Relaxed structures from a DFT study of these cases:
- a 2-atom Sn cluster on α-cristobalite SiO2(101) with 4.9 single silanols per nm²
- a single Sn adatom on α-cristobalite SiO2(101) with 4.9 single silanols per nm²
- a 3-atom Sn cluster on α-cristobalite SiO2(101) with 4.9 single silanols per nm²
- a 4-atom Sn cluster on α-cristobalite SiO2(101) with 4.9 single silanols per nm²
- a 5-atom Sn cluster on α-cristobalite SiO2(101) with 4.9 single silanols per nm²
- a 6-atom Sn cluster on α-cristobalite SiO2(101) with 4.9 single silanols per nm²

They can include metastable forms and reference structures, such as a clean host or a free molecule. Learned potentials proposed many of the starting structures, and made any amorphous part.

A slab (H16O64Si32Sn2, net moment 2 μB), relaxed in r2SCAN+rVV10 with the first 40 atoms held:
114
Lattice="12.8567 0 0 -2.0524 12.6918 0 0 0 26.8" pbc="T T F"
H 7.08 2.814 2
H 3.353 5.987 2
H -0.375 9.16 2
H 8.755 12.333 2
H 1.73 0.184 2.474
H 10.859 3.357 2.474
H 7.132 6.53 2.474
H 3.405 9.703 2.474
O 5.86 1.102 3.332
O 2.133 4.275 3.332
O 11.262 7.448 3.332
O 7.535 10.621 3.332
Si 6.589 2.542 3.355
Si 2.862 5.715 3.355
Si -0.866 8.888 3.355
Si 8.264 12.061 3.355
Si 2.254 0.294 3.843
O 9.267 0.518 3.774
Si 11.383 3.467 3.843
O 5.539 3.691 3.774
Si 7.656 6.64 3.843
O 1.812 6.864 3.774
Si 3.929 9.813 3.843
O 10.941 10.037 3.774
O 0 2.816 3.898
O 9.129 5.989 3.898
O 5.402 9.162 3.898
O 1.675 12.335 3.898
Si 5.232 0.017 4.345
O 2.383 1.84 4.29
Si 1.505 3.19 4.345
O 11.512 5.013 4.29
Si 10.634 6.363 4.345
O 7.785 8.186 4.29
Si 6.907 9.536 4.345
O 4.058 11.359 4.29
O 7.806 2.578 4.414
O 4.078 5.75 4.414
O 0.351 8.923 4.414
O 9.48 12.096 4.414
Si 9.108 1.721 4.846
O 10.408 2.678 4.864
Si 5.378 4.891 4.853
O 6.678 5.849 4.864
Si 1.649 8.065 4.853
O 2.953 9.019 4.866
Si 10.776 11.237 4.85
O -0.774 12.189 4.866
O 5.266 0.631 5.839
O 1.532 3.836 5.823
O 10.661 7.016 5.819
O 6.908 10.171 5.831
O 8.94 1.14 6.342
O 5.196 4.304 6.348
O 1.454 7.486 6.349
O 10.537 10.659 6.338
O 0.12 2.155 7.25
O 9.181 5.373 7.221
Si 4.599 0.399 7.289
Si 0.88 3.584 7.274
Si 9.985 6.777 7.258
O 5.467 8.549 7.306
Si 6.265 9.959 7.292
O 1.724 11.699 7.271
O 3.607 1.633 7.609
O -0.15 4.78 7.616
O 8.977 7.99 7.598
O 5.269 11.181 7.641
Si 9.447 1.389 7.859
Si 5.685 4.519 7.879
Si 1.93 7.692 7.884
Si 11.067 10.844 7.856
O -0.327 10.187 8.001
O 10.904 0.753 8.122
O 7.158 3.91 8.123
O 3.402 7.068 8.116
O 9.572 2.96 8.202
O 5.8 6.094 8.227
O -1.634 12.406 8.238
O 2.055 9.256 8.265
O 5.748 0.399 8.434
Si 12.458 1.101 8.375
O 2.047 3.617 8.395
Si 8.702 4.312 8.354
O 11.145 6.774 8.387
Si 4.942 7.45 8.375
O 7.443 9.982 8.4
Si 1.19 10.618 8.359
O 8.378 0.655 8.822
Si 3.367 2.752 8.756
O 4.638 3.75 8.844
Si -0.391 5.914 8.75
O 0.883 6.907 8.836
Si 8.752 9.102 8.757
O 10.034 10.084 8.845
Si 5.076 12.325 8.774
O -0.177 1.753 9.849
O 8.924 4.97 9.827
O 1.327 11.305 9.822
O 5.113 8.048 9.89
H 0.724 1.707 10.196
O 3.017 2.033 10.174
H 9.825 4.923 10.175
O -0.754 5.218 10.177
H 6.015 8.119 10.238
O 8.387 8.388 10.171
O 4.928 11.669 10.263
H 3.454 1.198 10.373
H -0.292 4.409 10.417
H 8.807 7.549 10.386
H 1.761 10.757 10.506
H 5.728 11.63 10.798
Sn 3.792 9.536 11.771
Sn 5.95 9.384 13.492

A slab (H16O64Si32Sn2, net moment 2 μB), relaxed in r2SCAN+rVV10 with the first 40 atoms held:
114
Lattice="12.8567 0 0 -2.0524 12.6918 0 0 0 26.8" pbc="T T F"
H 7.08 2.814 2
H 3.353 5.987 2
H -0.375 9.16 2
H 8.755 12.333 2
H 1.73 0.184 2.474
H 10.859 3.357 2.474
H 7.132 6.53 2.474
H 3.405 9.703 2.474
O 5.86 1.102 3.332
O 2.133 4.275 3.332
O 11.262 7.448 3.332
O 7.535 10.621 3.332
Si 6.589 2.542 3.355
Si 2.862 5.715 3.355
Si -0.866 8.888 3.355
Si 8.264 12.061 3.355
Si 2.254 0.294 3.843
O 9.267 0.518 3.774
Si 11.383 3.467 3.843
O 5.539 3.691 3.774
Si 7.656 6.64 3.843
O 1.812 6.864 3.774
Si 3.929 9.813 3.843
O 10.941 10.037 3.774
O 0 2.816 3.898
O 9.129 5.989 3.898
O 5.402 9.162 3.898
O 1.675 12.335 3.898
Si 5.232 0.017 4.345
O 2.383 1.84 4.29
Si 1.505 3.19 4.345
O 11.512 5.013 4.29
Si 10.634 6.363 4.345
O 7.785 8.186 4.29
Si 6.907 9.536 4.345
O 4.058 11.359 4.29
O 7.806 2.578 4.414
O 4.078 5.75 4.414
O 0.351 8.923 4.414
O 9.48 12.096 4.414
Si 9.1 1.718 4.848
O 10.409 2.667 4.868
Si 5.38 4.892 4.853
O 6.681 5.85 4.865
Si 1.652 8.066 4.855
O 2.954 9.022 4.864
Si 10.779 11.237 4.852
O -0.776 12.196 4.866
O 5.262 0.67 5.819
O 1.498 3.8 5.843
O 10.661 7.006 5.824
O 6.943 10.186 5.819
O 8.855 1.13 6.331
O 10.59 10.654 6.347
O 5.209 4.317 6.353
O 1.475 7.504 6.36
O 5.515 8.498 7.222
O 1.761 11.69 7.217
Si 4.608 0.407 7.264
Si 0.882 3.603 7.322
O 9.281 5.302 7.256
Si 10.02 6.743 7.277
Si 6.284 9.922 7.263
O 0.074 2.2 7.379
O 3.589 1.608 7.627
O 8.974 7.927 7.621
O 5.252 11.113 7.609
O -0.101 4.83 7.675
Si 9.389 1.299 7.848
Si 5.725 4.527 7.877
Si 1.979 7.723 7.887
Si 11.083 10.844 7.878
O 10.854 0.632 7.974
O 7.195 3.908 8.104
O 3.447 7.096 8.112
O -0.292 10.246 8.095
O 9.556 2.855 8.243
O 5.833 6.091 8.258
O 2.108 9.291 8.26
O -1.669 12.408 8.276
O 5.771 0.419 8.387
Si 12.358 1.065 8.373
O 2.091 3.62 8.399
Si 8.748 4.248 8.376
O 11.184 6.802 8.396
Si 4.994 7.465 8.366
O 7.448 9.943 8.386
Si 1.245 10.651 8.357
Si 3.41 2.76 8.747
O 8.364 0.528 8.836
O 4.682 3.745 8.835
Si -0.342 5.975 8.804
Si 8.759 9.069 8.752
O 10.047 10.047 8.831
Si 5.028 12.236 8.756
O 0.933 6.969 8.858
O 5.21 8.155 9.826
O 1.424 11.368 9.812
O 12.447 1.686 9.879
O 8.964 4.894 9.852
O 3.174 2.06 10.212
H 9.859 4.845 10.213
H 6.102 8.084 10.193
O 8.395 8.391 10.187
H 2.303 11.31 10.209
O 4.673 11.526 10.176
H 3.22 1.095 10.27
O -0.697 5.343 10.251
H 5.047 10.655 10.348
H 8.886 7.609 10.456
H 12.322 1.076 10.615
H -0.009 4.844 10.732
Sn 1.408 2.86 11.951
Sn 1.37 0.464 13.346

A slab (H16O64Si32Sn2, net moment 2 μB), relaxed in r2SCAN+rVV10 with the first 40 atoms held:
114
Lattice="12.8567 0 0 -2.0524 12.6918 0 0 0 26.8" pbc="T T F"
H 7.08 2.814 2
H 3.353 5.987 2
H -0.375 9.16 2
H 8.755 12.333 2
H 1.73 0.184 2.474
H 10.859 3.357 2.474
H 7.132 6.53 2.474
H 3.405 9.703 2.474
O 5.86 1.102 3.332
O 2.133 4.275 3.332
O 11.262 7.448 3.332
O 7.535 10.621 3.332
Si 6.589 2.542 3.355
Si 2.862 5.715 3.355
Si -0.866 8.888 3.355
Si 8.264 12.061 3.355
Si 2.254 0.294 3.843
O 9.267 0.518 3.774
Si 11.383 3.467 3.843
O 5.539 3.691 3.774
Si 7.656 6.64 3.843
O 1.812 6.864 3.774
Si 3.929 9.813 3.843
O 10.941 10.037 3.774
O 0 2.816 3.898
O 9.129 5.989 3.898
O 5.402 9.162 3.898
O 1.675 12.335 3.898
Si 5.232 0.017 4.345
O 2.383 1.84 4.29
Si 1.505 3.19 4.345
O 11.512 5.013 4.29
Si 10.634 6.363 4.345
O 7.785 8.186 4.29
Si 6.907 9.536 4.345
O 4.058 11.359 4.29
O 7.806 2.578 4.414
O 4.078 5.75 4.414
O 0.351 8.923 4.414
O 9.48 12.096 4.414
Si 9.1 1.718 4.848
Si 5.38 4.893 4.849
O 10.409 2.668 4.867
O 6.68 5.85 4.865
Si 1.651 8.066 4.853
O 2.953 9.022 4.863
Si 10.78 11.238 4.856
O -0.775 12.195 4.863
O 5.261 0.663 5.822
O 1.507 3.81 5.838
O 10.664 7 5.827
O 6.932 10.183 5.822
O 8.848 1.132 6.329
O 5.203 4.309 6.346
O 1.476 7.49 6.352
O 10.601 10.666 6.356
O 5.498 8.513 7.239
O 1.757 11.693 7.236
Si 4.604 0.409 7.267
O 0.099 2.174 7.344
Si 0.87 3.593 7.304
O 9.251 5.319 7.255
Si 10.015 6.747 7.279
Si 6.277 9.931 7.27
O 3.591 1.62 7.616
O 8.985 7.945 7.618
O 5.253 11.13 7.619
O -0.121 4.812 7.661
Si 9.393 1.31 7.841
Si 5.722 4.527 7.865
Si 1.975 7.707 7.879
Si 11.085 10.868 7.891
O 10.853 0.643 7.956
O 7.185 3.899 8.101
O 3.443 7.083 8.115
O -0.295 10.26 8.123
O 9.557 2.87 8.223
O 5.835 6.091 8.236
O 2.099 9.276 8.243
O -1.666 12.43 8.285
O 5.762 0.432 8.395
Si 12.347 1.081 8.382
O 2.067 3.622 8.401
Si 8.737 4.252 8.368
O 11.175 6.78 8.405
Si 4.989 7.46 8.368
O 7.444 9.948 8.39
Si 1.249 10.642 8.37
Si 3.398 2.774 8.725
O 8.362 0.552 8.834
O 4.671 3.755 8.828
Si -0.347 5.952 8.798
O 0.928 6.946 8.846
Si 8.762 9.083 8.752
O 10.042 10.066 8.835
Si 5.029 12.26 8.759
O 8.948 4.889 9.85
O 5.205 8.113 9.843
O 1.471 11.321 9.835
O 12.267 1.674 9.883
O 3.112 2.08 10.191
H 9.83 4.792 10.232
O -0.675 5.308 10.248
H 6.107 8.069 10.189
O 8.4 8.391 10.182
H 2.362 11.24 10.201
O 4.668 11.572 10.189
H 0.182 2.069 10.307
H 3.511 1.222 10.385
H 8.885 7.6 10.434
H 5.15 10.781 10.446
H 0.016 4.81 10.716
Sn 1.996 3.248 12.19
Sn 3.486 1.907 14.093

A slab (H16O64Si32Sn2, net moment 2 μB), relaxed in r2SCAN+rVV10 with the first 40 atoms held:
114
Lattice="12.8567 0 0 -2.0524 12.6918 0 0 0 26.8" pbc="T T F"
H 7.08 2.814 2
H 3.353 5.987 2
H -0.375 9.16 2
H 8.755 12.333 2
H 1.73 0.184 2.474
H 10.859 3.357 2.474
H 7.132 6.53 2.474
H 3.405 9.703 2.474
O 5.86 1.102 3.332
O 2.133 4.275 3.332
O 11.262 7.448 3.332
O 7.535 10.621 3.332
Si 6.589 2.542 3.355
Si 2.862 5.715 3.355
Si -0.866 8.888 3.355
Si 8.264 12.061 3.355
Si 2.254 0.294 3.843
O 9.267 0.518 3.774
Si 11.383 3.467 3.843
O 5.539 3.691 3.774
Si 7.656 6.64 3.843
O 1.812 6.864 3.774
Si 3.929 9.813 3.843
O 10.941 10.037 3.774
O 0 2.816 3.898
O 9.129 5.989 3.898
O 5.402 9.162 3.898
O 1.675 12.335 3.898
Si 5.232 0.017 4.345
O 2.383 1.84 4.29
Si 1.505 3.19 4.345
O 11.512 5.013 4.29
Si 10.634 6.363 4.345
O 7.785 8.186 4.29
Si 6.907 9.536 4.345
O 4.058 11.359 4.29
O 7.806 2.578 4.414
O 4.078 5.75 4.414
O 0.351 8.923 4.414
O 9.48 12.096 4.414
Si 9.101 1.721 4.849
O 10.41 2.668 4.866
Si 5.379 4.892 4.85
O 6.679 5.851 4.864
Si 1.647 8.064 4.852
O 2.954 9.015 4.865
Si 10.781 11.24 4.852
O -0.773 12.194 4.865
O 5.252 0.661 5.823
O 1.55 3.803 5.836
O 10.679 7.013 5.819
O 6.92 10.151 5.839
O 8.863 1.162 6.346
O 5.203 4.315 6.347
O 1.424 7.483 6.342
O 10.595 10.679 6.356
O 9.287 5.274 7.191
Si 4.628 0.392 7.283
O 0.154 2.123 7.295
Si 0.932 3.542 7.301
Si 10.04 6.706 7.26
O 5.479 8.52 7.316
Si 6.297 9.915 7.308
O 1.841 11.64 7.262
O -0.1 4.74 7.63
O 8.983 7.872 7.632
O 3.587 1.57 7.653
O 5.317 11.136 7.682
Si 9.421 1.333 7.854
Si 5.709 4.511 7.872
Si 1.947 7.65 7.864
Si -1.744 10.852 7.882
O 10.884 0.665 7.954
O 3.413 6.989 8.013
O 7.192 3.907 8.078
O -0.265 10.247 8.068
O 9.57 2.886 8.28
Si 8.736 4.268 8.343
O 5.814 6.074 8.274
O 2.097 9.206 8.269
O -1.668 12.399 8.338
O 5.813 0.436 8.378
Si 12.39 1.082 8.366
O 2.095 3.563 8.42
O 11.198 6.729 8.384
Si 4.929 7.421 8.365
O 7.497 9.889 8.395
Si 1.279 10.596 8.374
Si 8.82 9.036 8.738
Si 3.426 2.712 8.8
O 4.683 3.727 8.832
Si -0.343 5.867 8.765
O 0.923 6.872 8.846
O 10.095 10.011 8.819
Si 5.069 12.286 8.797
O 8.418 0.565 8.863
O 12.477 1.826 9.811
O 8.925 5.011 9.787
O 5.085 8.106 9.834
O 1.422 11.258 9.85
H 9.816 4.972 10.162
O -0.697 5.156 10.185
H 8.575 7.336 10.198
O 8.62 8.305 10.205
H 2.312 11.323 10.22
O 4.705 11.665 10.25
O 3.319 2.063 10.274
H -0.327 4.278 10.337
H 2.904 1.201 10.36
H 12.047 1.351 10.543
H 4.913 7.57 10.611
H 5.396 11.175 10.72
Sn 8.353 11.961 11.595
Sn 7.447 9.384 12.14

A slab (H16O64Si32Sn2), relaxed in r2SCAN+rVV10 with the first 40 atoms held:
114
Lattice="12.8567 0 0 -2.0524 12.6918 0 0 0 26.8" pbc="T T F"
H 7.08 2.814 2
H 3.353 5.987 2
H -0.375 9.16 2
H 8.755 12.333 2
H 1.73 0.184 2.474
H 10.859 3.357 2.474
H 7.132 6.53 2.474
H 3.405 9.703 2.474
O 5.86 1.102 3.332
O 2.133 4.275 3.332
O 11.262 7.448 3.332
O 7.535 10.621 3.332
Si 6.589 2.542 3.355
Si 2.862 5.715 3.355
Si -0.866 8.888 3.355
Si 8.264 12.061 3.355
Si 2.254 0.294 3.843
O 9.267 0.518 3.774
Si 11.383 3.467 3.843
O 5.539 3.691 3.774
Si 7.656 6.64 3.843
O 1.812 6.864 3.774
Si 3.929 9.813 3.843
O 10.941 10.037 3.774
O 0 2.816 3.898
O 9.129 5.989 3.898
O 5.402 9.162 3.898
O 1.675 12.335 3.898
Si 5.232 0.017 4.345
O 2.383 1.84 4.29
Si 1.505 3.19 4.345
O 11.512 5.013 4.29
Si 10.634 6.363 4.345
O 7.785 8.186 4.29
Si 6.907 9.536 4.345
O 4.058 11.359 4.29
O 7.806 2.578 4.414
O 4.078 5.75 4.414
O 0.351 8.923 4.414
O 9.48 12.096 4.414
Si 1.645 8.062 4.849
Si 10.784 11.241 4.843
Si 9.105 1.718 4.855
O 10.406 2.677 4.865
Si 5.377 4.892 4.852
O 6.682 5.846 4.865
O 2.952 9.014 4.865
O -0.774 12.199 4.864
O 5.247 0.656 5.828
O 1.528 3.843 5.819
O 10.646 7.003 5.827
O 6.947 10.141 5.847
O 5.19 4.311 6.347
O 1.391 7.471 6.328
O 10.62 10.651 6.334
O 8.924 1.142 6.355
O 0.055 2.191 7.218
O 5.445 8.512 7.249
Si 4.612 0.407 7.289
Si 0.856 3.596 7.259
O 9.228 5.355 7.293
Si 10.006 6.777 7.284
Si 6.273 9.898 7.296
O 1.803 11.667 7.274
O 3.585 1.601 7.646
O -0.157 4.803 7.607
O 8.992 7.984 7.63
O 5.298 11.138 7.632
Si 1.942 7.649 7.839
Si -1.719 10.901 7.846
Si 9.419 1.34 7.886
Si 5.665 4.527 7.881
O 3.4 6.977 7.953
O 10.894 0.729 8.115
O 7.14 3.902 8.11
O -0.271 10.252 8.113
O 2.104 9.211 8.211
O -1.598 12.469 8.191
O 9.532 2.913 8.255
O 5.797 6.09 8.257
Si 4.902 7.437 8.343
O 5.793 0.439 8.394
Si 12.438 1.127 8.351
O 2.014 3.589 8.387
Si 8.68 4.272 8.363
O 11.178 6.814 8.394
Si 1.286 10.593 8.381
O 7.416 9.865 8.457
Si 3.345 2.753 8.763
O 4.618 3.745 8.827
Si -0.374 5.926 8.756
O 0.916 6.895 8.842
Si 8.819 9.135 8.753
O 10.055 10.168 8.8
Si 5.052 12.263 8.774
O 8.381 0.564 8.851
O -0.197 1.778 9.824
O 4.984 8.145 9.792
O 8.837 4.923 9.87
O 1.491 11.2 9.871
H 0.697 1.714 10.187
O 2.982 2.108 10.211
H 9.737 5.075 10.198
O -0.775 5.233 10.173
H 2.392 11.184 10.219
O 4.69 11.569 10.196
O 8.8 8.463 10.259
H -0.332 4.42 10.435
H 5.413 7.647 10.524
H 5.161 10.77 10.46
H 3.604 1.503 10.622
H 9.641 8.573 10.718
Sn 7.131 5.11 11.702
Sn 7.425 7.812 12.292

A slab (H16O64Si32Sn2, net moment 2 μB), relaxed in r2SCAN+rVV10 with the first 40 atoms held:
114
Lattice="12.8567 0 0 -2.0524 12.6918 0 0 0 26.8" pbc="T T F"
H 7.08 2.814 2
H 3.353 5.987 2
H -0.375 9.16 2
H 8.755 12.333 2
H 1.73 0.184 2.474
H 10.859 3.357 2.474
H 7.132 6.53 2.474
H 3.405 9.703 2.474
O 5.86 1.102 3.332
O 2.133 4.275 3.332
O 11.262 7.448 3.332
O 7.535 10.621 3.332
Si 6.589 2.542 3.355
Si 2.862 5.715 3.355
Si -0.866 8.888 3.355
Si 8.264 12.061 3.355
Si 2.254 0.294 3.843
O 9.267 0.518 3.774
Si 11.383 3.467 3.843
O 5.539 3.691 3.774
Si 7.656 6.64 3.843
O 1.812 6.864 3.774
Si 3.929 9.813 3.843
O 10.941 10.037 3.774
O 0 2.816 3.898
O 9.129 5.989 3.898
O 5.402 9.162 3.898
O 1.675 12.335 3.898
Si 5.232 0.017 4.345
O 2.383 1.84 4.29
Si 1.505 3.19 4.345
O 11.512 5.013 4.29
Si 10.634 6.363 4.345
O 7.785 8.186 4.29
Si 6.907 9.536 4.345
O 4.058 11.359 4.29
O 7.806 2.578 4.414
O 4.078 5.75 4.414
O 0.351 8.923 4.414
O 9.48 12.096 4.414
Si 1.654 8.067 4.845
Si 9.104 1.719 4.853
O 10.408 2.674 4.866
Si 5.374 4.891 4.85
O 6.68 5.844 4.865
O 2.953 9.025 4.864
Si 10.78 11.237 4.853
O -0.776 12.195 4.864
O 5.257 0.668 5.82
O 1.505 3.828 5.829
O 10.666 6.978 5.839
O 6.934 10.184 5.823
O 8.914 1.138 6.349
O 5.141 4.313 6.339
O 1.486 7.48 6.339
O 10.597 10.649 6.347
O 1.725 11.727 7.234
Si 4.585 0.437 7.264
O 0.066 2.204 7.304
Si 0.862 3.615 7.291
O 9.179 5.356 7.276
Si 10 6.748 7.29
O 5.521 8.507 7.251
Si 6.283 9.936 7.274
O 3.583 1.655 7.604
O -0.137 4.835 7.642
O 9.01 7.983 7.611
O 5.254 11.133 7.618
Si 9.391 1.348 7.884
Si 5.672 4.504 7.856
Si 1.997 7.735 7.853
Si 11.091 10.865 7.876
O 7.132 3.843 8.007
O 10.862 0.725 8.12
O 3.453 7.096 8.117
O -0.295 10.25 8.116
O 5.829 6.067 8.231
O 2.124 9.306 8.187
O -1.649 12.439 8.221
O 9.518 2.913 8.259
O 5.747 0.433 8.39
Si 12.404 1.103 8.375
O 2.04 3.64 8.397
Si 8.649 4.272 8.364
O 11.153 6.75 8.432
Si 5.006 7.449 8.373
O 7.452 9.968 8.394
Si 1.248 10.653 8.356
O 8.343 0.567 8.836
Si 3.354 2.77 8.758
O 4.636 3.751 8.846
Si -0.324 5.984 8.769
O 0.927 7.003 8.818
Si 8.771 9.103 8.757
O 10.043 10.099 8.844
Si 5.016 12.267 8.753
O 8.791 4.948 9.831
O 5.223 8.097 9.849
O 1.464 11.289 9.837
O -0.271 1.702 9.89
H 0.634 1.765 10.234
O 2.979 2.068 10.176
H 6.122 8.048 10.201
O 8.418 8.389 10.176
H 2.364 11.246 10.187
O 4.656 11.574 10.181
O -0.465 5.329 10.261
H 8.865 7.563 10.388
H 5.133 10.778 10.434
H 3.473 1.294 10.461
H 9.253 4.409 10.504
H 0.328 5.34 10.812
Sn 11.341 3.261 11.757
Sn 0.726 3.249 13.393

A slab (H16O64Si32Sn2, net moment 2 μB), relaxed in r2SCAN+rVV10 with the first 40 atoms held:
114
Lattice="12.8567 0 0 -2.0524 12.6918 0 0 0 26.8" pbc="T T F"
H 7.08 2.814 2
H 3.353 5.987 2
H -0.375 9.16 2
H 8.755 12.333 2
H 1.73 0.184 2.474
H 10.859 3.357 2.474
H 7.132 6.53 2.474
H 3.405 9.703 2.474
O 5.86 1.102 3.332
O 2.133 4.275 3.332
O 11.262 7.448 3.332
O 7.535 10.621 3.332
Si 6.589 2.542 3.355
Si 2.862 5.715 3.355
Si -0.866 8.888 3.355
Si 8.264 12.061 3.355
Si 2.254 0.294 3.843
O 9.267 0.518 3.774
Si 11.383 3.467 3.843
O 5.539 3.691 3.774
Si 7.656 6.64 3.843
O 1.812 6.864 3.774
Si 3.929 9.813 3.843
O 10.941 10.037 3.774
O 0 2.816 3.898
O 9.129 5.989 3.898
O 5.402 9.162 3.898
O 1.675 12.335 3.898
Si 5.232 0.017 4.345
O 2.383 1.84 4.29
Si 1.505 3.19 4.345
O 11.512 5.013 4.29
Si 10.634 6.363 4.345
O 7.785 8.186 4.29
Si 6.907 9.536 4.345
O 4.058 11.359 4.29
O 7.806 2.578 4.414
O 4.078 5.75 4.414
O 0.351 8.923 4.414
O 9.48 12.096 4.414
Si 9.109 1.722 4.846
O 10.408 2.679 4.862
Si 5.378 4.891 4.853
O 6.678 5.849 4.863
Si 1.65 8.065 4.853
O 2.953 9.019 4.864
Si 10.776 11.237 4.85
O -0.775 12.189 4.864
O 5.264 0.629 5.84
O 1.531 3.835 5.823
O 10.661 7.015 5.818
O 6.907 10.17 5.83
O 8.942 1.142 6.342
O 5.196 4.308 6.349
O 1.456 7.486 6.349
O 10.539 10.662 6.339
O 9.18 5.374 7.222
Si 4.597 0.397 7.288
O 0.12 2.154 7.25
Si 0.879 3.584 7.273
Si 9.984 6.777 7.257
O 5.464 8.548 7.305
Si 6.263 9.958 7.291
O 1.721 11.697 7.273
O 3.606 1.632 7.607
O -0.151 4.779 7.616
O 8.976 7.99 7.597
O 5.266 11.179 7.639
Si 9.445 1.393 7.859
Si 5.682 4.523 7.881
Si 1.927 7.694 7.885
Si 11.064 10.847 7.859
O -0.331 10.19 8.007
O 10.901 0.758 8.125
O 7.155 3.914 8.126
O 3.399 7.074 8.12
O 9.568 2.963 8.202
O 5.794 6.096 8.232
O -1.639 12.408 8.242
O 2.051 9.257 8.265
O 5.745 0.395 8.434
Si 12.456 1.103 8.377
O 2.047 3.615 8.393
Si 8.699 4.315 8.357
O 11.144 6.772 8.385
Si 4.939 7.453 8.379
O 7.439 9.978 8.399
Si 1.186 10.619 8.363
Si -0.393 5.913 8.749
O 8.374 0.656 8.817
Si 3.366 2.75 8.754
O 4.637 3.749 8.842
O 0.88 6.907 8.835
Si 8.75 9.101 8.755
O 10.031 10.085 8.844
Si 5.075 12.325 8.77
O -0.175 1.762 9.848
O 8.926 4.977 9.826
O 1.33 11.301 9.828
O 5.113 8.059 9.892
H 0.727 1.716 10.193
O 3.012 2.029 10.169
H 9.829 4.932 10.171
O -0.758 5.215 10.173
H 6.016 8.126 10.238
O 8.383 8.383 10.167
O 4.93 11.668 10.259
H 3.438 1.187 10.363
H -0.307 4.398 10.407
H 8.802 7.544 10.38
H 1.784 10.759 10.503
H 5.73 11.641 10.798
Sn 3.837 9.578 11.777
Sn 6.038 9.509 13.458

A slab (H16O64Si32Sn2, net moment 2 μB), relaxed in PBEsol with the first 40 atoms held:
114
Lattice="12.8567 0 0 -2.0524 12.6918 0 0 0 26.8" pbc="T T F"
H 7.08 2.814 2
H 3.353 5.987 2
H -0.375 9.16 2
H 8.755 12.333 2
H 1.73 0.184 2.474
H 10.859 3.357 2.474
H 7.132 6.53 2.474
H 3.405 9.703 2.474
O 5.86 1.102 3.332
O 2.133 4.275 3.332
O 11.262 7.448 3.332
O 7.535 10.621 3.332
Si 6.589 2.542 3.355
Si 2.862 5.715 3.355
Si -0.866 8.888 3.355
Si 8.264 12.061 3.355
Si 2.254 0.294 3.843
O 9.267 0.518 3.774
Si 11.383 3.467 3.843
O 5.539 3.691 3.774
Si 7.656 6.64 3.843
O 1.812 6.864 3.774
Si 3.929 9.813 3.843
O 10.941 10.037 3.774
O 0 2.816 3.898
O 9.129 5.989 3.898
O 5.402 9.162 3.898
O 1.675 12.335 3.898
Si 5.232 0.017 4.345
O 2.383 1.84 4.29
Si 1.505 3.19 4.345
O 11.512 5.013 4.29
Si 10.634 6.363 4.345
O 7.785 8.186 4.29
Si 6.907 9.536 4.345
O 4.058 11.359 4.29
O 7.806 2.578 4.414
O 4.078 5.75 4.414
O 0.351 8.923 4.414
O 9.48 12.096 4.414
Si 9.102 1.72 4.861
O 10.417 2.667 4.883
Si 5.383 4.892 4.864
O 6.685 5.855 4.88
Si 1.648 8.062 4.867
O 2.961 9.014 4.883
Si 10.785 11.239 4.868
O -0.767 12.197 4.881
O 5.255 0.661 5.831
O 10.685 7.019 5.824
O 1.555 3.789 5.851
O 6.913 10.137 5.856
O 8.845 1.172 6.366
O 5.219 4.322 6.374
O 1.414 7.493 6.37
O 10.613 10.697 6.391
O 9.286 5.276 7.201
Si 4.632 0.388 7.298
Si 0.945 3.539 7.328
Si 10.041 6.712 7.27
Si 6.297 9.915 7.338
O 1.854 11.625 7.282
O 0.154 2.124 7.352
O 5.456 8.528 7.371
O -0.095 4.745 7.637
O 8.98 7.883 7.639
O 3.578 1.562 7.667
O 5.323 11.151 7.707
Si 9.416 1.345 7.877
Si 5.713 4.518 7.913
Si 1.933 7.647 7.904
Si -1.743 10.871 7.934
O 10.874 0.652 7.958
O 3.4 6.971 8.049
O 7.202 3.922 8.15
O -0.258 10.273 8.155
O 9.589 2.898 8.316
O 5.814 6.082 8.334
O 2.096 9.201 8.334
O 5.817 0.457 8.401
Si 12.365 1.095 8.427
Si 8.756 4.288 8.389
O 11.202 6.75 8.4
Si 4.91 7.424 8.426
O 7.499 9.894 8.434
Si 1.299 10.611 8.435
O -1.676 12.414 8.423
O 2.107 3.575 8.457
Si 3.429 2.695 8.835
Si -0.355 5.857 8.79
Si 8.822 9.028 8.777
Si 5.072 12.299 8.832
O 8.423 0.584 8.915
O 4.691 3.717 8.872
O 0.916 6.863 8.904
O 10.097 10.014 8.87
O 8.994 5.045 9.827
O 12.384 1.845 9.88
O 5.046 8.104 9.907
O 1.502 11.296 9.904
H 9.926 5.024 10.141
O -0.765 5.116 10.193
H 8.615 7.296 10.219
O 8.625 8.279 10.241
H 2.423 11.322 10.237
H 3.092 1.077 10.346
O 3.301 2.027 10.305
H -0.453 4.195 10.298
O 4.684 11.687 10.293
H 11.926 1.329 10.59
H 4.891 7.539 10.68
H 5.411 11.264 10.805
Sn 8.283 11.984 11.553
Sn 7.341 9.423 12.112
